Relaxed crystal structures

Sr2VO(PO4)2 (Cc), relaxed in r2SCAN+U:
{"group": "Cc", "cell": {"a": 7.361, "b": 15.831, "c": 6.732, "beta": 120.66}, "sites": [["Sr", "4a", 0, 0.042, 0], ["Sr", "4a", 0.0019, 0.3756, 0.4988], ["V", "4a", 0.2283, 0.2453, 0.2283], ["P", "4a", 0.0019, 0.1638, 0.5028], ["P", "4a", 0.0027, 0.4221, 0.0016], ["O", "4a", 0.0033, 0.2095, 0.0089], ["O", "4a", 0.1093, 0.1075, 0.7177], ["O", "4a", 0.1265, 0.3629, 0.217], ["O", "4a", 0.1607, 0.2227, 0.4806], ["O", "4a", 0.1652, 0.4765, 0.9871], ["O", "4a", 0.3389, 0.0251, 0.518], ["O", "4a", 0.3468, 0.275, 0.0242], ["O", "4a", 0.3824, 0.1365, 0.285], ["O", "4a", 0.3921, 0.3927, 0.7886]]}

In2V2O7 (Fd-3m), relaxed in r2SCAN+U:
{"group": "Fd-3m", "origin": 2, "cell": {"a": 9.844}, "sites": [["In", "16d", 0.5, 0.5, 0.5], ["V", "16c", 0, 0, 0], ["O", "48f", 0.3323, 0.125, 0.125], ["O", "8b", 0.375, 0.375, 0.375]]}

In2Ti2O7 (Fd-3m), relaxed in r2SCAN+U:
{"group": "Fd-3m", "origin": 2, "cell": {"a": 9.953}, "sites": [["In", "16d", 0.5, 0.5, 0.5], ["Ti", "16c", 0, 0, 0], ["O", "48f", 0.3335, 0.125, 0.125], ["O", "8b", 0.375, 0.375, 0.375]]}

Mg2CoTa2O8 (C2/c), relaxed in r2SCAN+U:
{"group": "C2/c", "cell": {"a": 18.88, "b": 5.942, "c": 5.146, "beta": 89.99}, "sites": [["Mg", "8f", 0.228, 0.1421, 0.2459], ["Co", "4e", 0, 0.1453, 0.25], ["Ta", "8f", 0.1154, 0.3344, 0.7444], ["O", "8f", 0.0585, 0.1251, 0.5884], ["O", "8f", 0.0705, 0.3895, 0.0805], ["O", "8f", 0.1864, 0.3968, 0.4558], ["O", "8f", 0.1909, 0.1456, 0.8823]]}

TmVO4 (I41/amd), relaxed in r2SCAN+U:
{"group": "I4_1/amd", "origin": 2, "cell": {"a": 7.026, "c": 6.218}, "sites": [["Tm", "4a", 0, 0.75, 0.125], ["V", "4b", 0, 0.25, 0.375], ["O", "16h", 0, 0.4361, 0.1988]]}

TlCrP2O7 (P21/c), relaxed in r2SCAN+U:
{"group": "P2_1/c", "cell": {"a": 7.481, "b": 9.924, "c": 8.235, "beta": 106.01}, "sites": [["Tl", "4e", 0.181, 0.1857, 0.05], ["Cr", "4e", 0.2377, 0.6006, 0.2613], ["P", "4e", 0.1317, 0.5958, 0.8331], ["P", "4e", 0.4344, 0.633, 0.6891], ["O", "4e", 0.0078, 0.5022, 0.2758], ["O", "4e", 0.0868, 0.7368, 0.7575], ["O", "4e", 0.1446, 0.5895, 0.017], ["O", "4e", 0.3168, 0.6044, 0.5116], ["O", "4e", 0.3314, 0.5546, 0.811], ["O", "4e", 0.371, 0.0745, 0.7672], ["O", "4e", 0.4446, 0.7185, 0.2401]]}

Gd3Cu4P4O2 (I4/mmm), relaxed in r2SCAN+U:
{"group": "I4/mmm", "cell": {"a": 3.901, "c": 26.463}, "sites": [["Gd", "2a", 0, 0, 0], ["Gd", "4e", 0, 0, 0.2936], ["Cu", "8g", 0, 0.5, 0.0946], ["P", "4e", 0, 0, 0.1426], ["P", "4e", 0, 0, 0.4579], ["O", "4d", 0, 0.5, 0.25]]}
